Relaxed point defects in ScSbS3 (Pnma)

Each is one defect in a periodic cell, named by the atoms that it adds and removes. Nearby atoms may have rearranged, and its site needn't be the most stable one. Unless it was free, the lattice is the bulk crystal's, which may come from another functional.

Sc in place of one S atom (S35Sb12Sc13, charge +4, atomic moments summing to 0.5 μB), loosely relaxed in r2SCAN+rVV10:
60
Lattice="9.3797 -3.7492 0 0 -11.2477 0 0 0 -13.0623" pbc="T T T"
S 6.199 -10.253 -12.872
S 6.176 -6.629 -12.808
S 6.155 -2.695 -12.787
Sc 1.473 -10.279 -12.662
Sc 1.506 -6.524 -12.539
Sc 1.519 -2.841 -12.526
Sb 4.555 -12.343 -11.528
S 0.157 -8.49 -11.547
S 0.094 -4.679 -11.518
S 0.206 -0.85 -11.507
Sb 4.356 -8.471 -11.389
Sb 4.4 -4.756 -11.062
S 2.917 -6.656 -10.352
S 3.01 -2.758 -10.392
S 7.361 -14.053 -9.319
S 7.379 -10.299 -9.289
S 7.336 -6.586 -9.322
Sc 3.389 -10.32 -8.879
Sb 8.911 -12.175 -8.582
Sb 8.95 -8.422 -8.64
Sb 8.878 -4.708 -8.581
S 4.696 -12.133 -7.99
S 4.693 -8.51 -7.995
S 4.679 -4.693 -7.988
S 1.715 -10.321 -7.141
Sc 6.13 -6.502 -6.99
Sc 6.135 -2.883 -7.003
Sc 6.281 -10.325 -6.881
S 1.474 -6.582 -6.752
S 1.491 -2.789 -6.749
S 7.826 -12.251 -6.278
S 7.833 -8.399 -6.298
S 7.801 -4.688 -6.274
Sc 3.133 -4.695 -5.997
Sc 3.139 -12.2 -5.922
Sc 3.136 -8.416 -5.925
S 4.599 -10.312 -4.975
S 4.577 -6.58 -4.996
S 4.587 -2.802 -4.984
Sb 0.278 -6.545 -4.524
Sb 0.286 -2.824 -4.532
Sb 0.14 -10.317 -3.947
S 1.788 -8.474 -3.715
S 1.815 -4.685 -3.738
S 1.804 -0.909 -3.708
S 6.69 -12.194 -2.779
S 6.69 -8.385 -2.814
S 6.64 -4.649 -2.645
Sb 5.118 -10.272 -2.278
Sb 5.023 -2.767 -2.19
Sb 5.064 -6.567 -2.118
S 9.342 -10.299 -1.47
S 9.204 -14.071 -1.443
S 9.303 -6.512 -1.426
Sc 7.958 -8.442 -0.479
S 3.117 -12.159 -0.416
Sc 7.904 -12.039 -0.423
S 3.118 -8.435 -0.427
Sc 7.904 -4.809 -0.329
S 3.206 -4.687 -0.249

Sc in place of one S atom (S35Sb12Sc13, charge -2, atomic moments summing to 0.5 μB), relaxed in r2SCAN+rVV10:
60
Lattice="9.3797 -3.7492 0 0 -11.2477 0 0 0 -13.0623" pbc="T T T"
S 6.161 -10.309 -12.824
S 6.121 -6.562 -12.824
S 6.151 -2.773 -12.797
Sc 1.384 -10.268 -12.717
Sc 1.467 -6.564 -12.526
Sc 1.432 -2.802 -12.535
S 0.086 -8.439 -11.573
S 0.08 -0.903 -11.561
S 0.041 -4.686 -11.534
Sb 4.437 -12.214 -11.259
Sb 4.553 -8.309 -11.157
Sb 4.298 -4.651 -10.946
S 2.821 -10.296 -10.586
S 2.842 -6.574 -10.298
S 2.791 -2.741 -10.322
S 6.887 -6.743 -9.559
S 7.25 -10.384 -9.296
S 7.66 -14.058 -9.216
Sb 8.554 -8.351 -8.785
Sb 9.279 -4.629 -8.455
Sc 2.747 -10.488 -8.166
Sb 9.128 -12.288 -8.14
S 4.577 -4.614 -8.016
S 4.502 -12.185 -7.86
S 4.339 -8.582 -7.914
Sc 6.019 -6.567 -7.173
Sc 6.187 -2.894 -7.074
Sc 6.106 -10.259 -7.015
S 1.512 -6.546 -6.588
S 1.588 -2.781 -6.567
S 7.641 -8.374 -6.357
S 7.718 -4.817 -6.415
S 7.623 -12.141 -6.174
Sb 0.991 -10.35 -6.002
Sc 3.168 -4.694 -5.927
Sc 3.171 -8.291 -5.611
Sc 3.265 -12.364 -5.524
S 4.732 -6.467 -5.007
S 4.652 -10.299 -4.885
S 4.815 -2.957 -4.949
Sb 0.495 -2.682 -4.255
Sb 0.477 -6.622 -4.221
S 1.929 -4.661 -3.598
S 2.031 -8.283 -3.427
S 2.107 -1.113 -3.371
S 6.596 -12.176 -2.734
S 6.575 -8.406 -2.727
S 6.596 -4.708 -2.68
Sb 5.003 -10.299 -2.181
Sb 4.952 -6.556 -2.053
Sb 5.015 -2.814 -2.123
S 9.193 -14.059 -1.536
S 9.264 -10.27 -1.424
S 9.227 -6.568 -1.414
Sc 7.9 -12.185 -0.445
Sc 7.858 -8.441 -0.427
Sc 7.888 -4.65 -0.423
S 3.154 -12.205 -0.308
S 3.192 -8.375 -0.262
S 3.148 -4.668 -0.197

Sb in place of one S atom (S35Sb13Sc12, charge -1), loosely relaxed in r2SCAN+rVV10:
60
Lattice="9.3797 -3.7492 0 0 -11.2477 0 0 0 -13.0623" pbc="T T T"
S 6.228 -6.551 -12.868
S 6.227 -2.835 -12.865
S 6.219 -10.302 -12.821
Sc 1.457 -10.311 -12.674
Sc 1.437 -6.556 -12.594
Sc 1.444 -2.8 -12.596
S 0.018 -8.395 -11.613
S 0.029 -4.679 -11.601
S 0.012 -0.973 -11.626
Sb 4.281 -4.68 -11.036
Sb 4.214 -12.19 -10.9
Sb 4.204 -8.421 -10.941
S 2.724 -6.494 -10.276
S 2.721 -2.868 -10.272
Sb 2.395 -10.293 -9.962
S 7.524 -14.061 -9.303
S 7.483 -10.297 -9.297
S 7.502 -6.561 -9.292
Sb 9.048 -12.176 -8.589
Sb 9.038 -8.435 -8.584
Sb 9.054 -4.692 -8.564
S 4.823 -12.198 -7.992
S 4.829 -8.416 -8
S 4.813 -4.683 -8.036
Sc 6.204 -10.304 -6.999
Sc 6.209 -6.549 -7.007
Sc 6.211 -2.819 -7.009
S 1.537 -10.312 -6.764
S 1.554 -6.563 -6.776
S 1.555 -2.8 -6.769
S 7.913 -12.193 -6.28
S 7.916 -8.434 -6.287
S 7.917 -4.682 -6.271
Sc 3.258 -4.686 -6.065
Sc 3.257 -12.186 -6.024
Sc 3.258 -8.435 -6.039
S 4.645 -10.305 -5.039
S 4.645 -6.554 -5.047
S 4.652 -2.818 -5.046
Sb 0.377 -10.304 -4.492
Sb 0.407 -6.564 -4.478
Sb 0.408 -2.806 -4.464
S 1.943 -8.438 -3.757
S 1.959 -4.688 -3.773
S 1.941 -0.929 -3.746
S 6.555 -12.166 -2.787
S 6.562 -8.45 -2.792
S 6.577 -4.702 -2.828
Sb 5.029 -10.31 -1.965
Sb 5.049 -6.564 -2.025
Sb 5.06 -2.819 -2.033
S 9.26 -14.046 -1.553
S 9.33 -6.576 -1.555
S 9.312 -10.305 -1.545
Sc 7.902 -4.686 -0.555
Sc 7.886 -12.191 -0.524
Sc 7.895 -8.435 -0.54
S 3.146 -8.418 -0.255
S 3.155 -4.682 -0.256
S 3.162 -12.189 -0.239

Sb in place of one Sc atom (S36Sb13Sc11, charge +2), loosely relaxed in r2SCAN+rVV10:
60
Lattice="9.3797 -3.7492 0 0 -11.2477 0 0 0 -13.0623" pbc="T T T"
S 6.196 -10.305 -12.869
S 6.164 -6.587 -12.852
S 6.161 -2.775 -12.86
Sc 1.474 -6.504 -12.604
Sc 1.46 -2.858 -12.589
Sb 1.428 -10.31 -12.519
S 0.071 -8.471 -11.557
S 0.063 -4.691 -11.569
S 0.061 -0.891 -11.545
Sb 4.323 -4.677 -10.988
Sb 4.353 -12.211 -10.934
Sb 4.351 -8.4 -10.934
S 2.737 -10.299 -10.278
S 2.767 -6.552 -10.298
S 2.766 -2.805 -10.289
S 7.5 -14.058 -9.28
S 7.511 -10.328 -9.322
S 7.513 -6.538 -9.321
Sb 9.019 -12.192 -8.461
Sb 9.025 -8.435 -8.54
Sb 9.02 -4.678 -8.451
S 4.725 -12.174 -8.064
S 4.723 -8.444 -8.069
S 4.735 -4.687 -8.042
Sc 6.167 -10.306 -7.072
Sc 6.157 -6.559 -7.079
Sc 6.147 -2.815 -7.062
S 1.519 -10.309 -6.766
S 1.527 -6.559 -6.765
S 1.525 -2.812 -6.766
S 7.829 -12.186 -6.255
S 7.842 -8.436 -6.307
S 7.827 -4.688 -6.247
Sc 3.224 -12.192 -6.017
Sc 3.224 -8.429 -6.017
Sc 3.224 -4.69 -6.02
S 4.647 -10.31 -5.057
S 4.654 -6.567 -5.044
S 4.642 -2.809 -5.035
Sb 0.396 -10.309 -4.508
Sb 0.382 -6.556 -4.496
Sb 0.386 -2.818 -4.498
S 1.921 -8.434 -3.748
S 1.923 -4.687 -3.741
S 1.92 -0.94 -3.748
S 6.651 -12.208 -2.819
S 6.656 -8.43 -2.825
S 6.614 -4.665 -2.788
Sb 5.109 -10.307 -2.154
Sb 5.08 -6.575 -2.152
Sb 5.05 -2.799 -2.132
S 9.377 -14.07 -1.463
S 9.306 -10.316 -1.498
S 9.283 -6.526 -1.48
Sc 7.853 -12.136 -0.508
Sc 7.903 -8.439 -0.501
Sc 7.832 -4.721 -0.475
S 3.106 -12.114 -0.19
S 3.107 -8.509 -0.207
S 3.175 -4.673 -0.236

Sb in place of one Sc atom (S36Sb13Sc11, charge +1, atomic moments summing to 0.7 μB), loosely relaxed in r2SCAN+rVV10:
60
Lattice="9.3797 -3.7492 0 0 -11.2477 0 0 0 -13.0623" pbc="T T T"
S 6.195 -10.303 -12.848
S 6.202 -6.57 -12.84
S 6.199 -2.806 -12.846
Sc 1.472 -6.521 -12.592
Sc 1.467 -2.848 -12.587
Sb 1.399 -10.307 -12.549
S 0.035 -8.429 -11.565
S 0.058 -4.689 -11.573
S 0.028 -0.939 -11.569
Sb 4.35 -12.213 -10.99
Sb 4.352 -8.398 -10.983
Sb 4.315 -4.682 -11.002
S 2.789 -10.301 -10.264
S 2.767 -6.554 -10.289
S 2.767 -2.807 -10.287
S 7.499 -14.058 -9.279
S 7.498 -10.321 -9.304
S 7.504 -6.544 -9.305
Sb 9.023 -12.188 -8.478
Sb 9.023 -8.435 -8.541
Sb 9.026 -4.681 -8.473
S 4.741 -12.177 -8.046
S 4.738 -8.436 -8.047
S 4.745 -4.686 -8.037
Sc 6.152 -6.56 -7.057
Sc 6.155 -10.303 -7.049
Sc 6.142 -2.811 -7.047
S 1.529 -10.308 -6.774
S 1.528 -6.558 -6.759
S 1.527 -2.811 -6.762
S 7.838 -12.186 -6.259
S 7.849 -8.435 -6.296
S 7.84 -4.686 -6.256
Sc 3.233 -12.19 -6.025
Sc 3.231 -8.429 -6.023
Sc 3.232 -4.688 -6.027
S 4.636 -10.308 -5.04
S 4.644 -6.564 -5.036
S 4.635 -2.81 -5.032
Sb 0.384 -10.306 -4.508
Sb 0.382 -6.556 -4.482
Sb 0.383 -2.813 -4.486
S 1.918 -0.932 -3.751
S 1.921 -8.437 -3.749
S 1.927 -4.686 -3.745
S 6.589 -12.192 -2.8
S 6.614 -8.435 -2.803
S 6.589 -4.681 -2.802
Sb 5.061 -10.298 -2.089
Sb 5.059 -6.572 -2.091
Sb 5.035 -2.81 -2.063
S 9.296 -14.053 -1.544
S 9.311 -10.314 -1.509
S 9.308 -6.552 -1.507
Sc 7.862 -12.149 -0.525
Sc 7.908 -8.437 -0.509
Sc 7.863 -4.71 -0.53
S 3.187 -12.221 -0.227
S 3.193 -8.394 -0.223
S 3.176 -4.682 -0.236
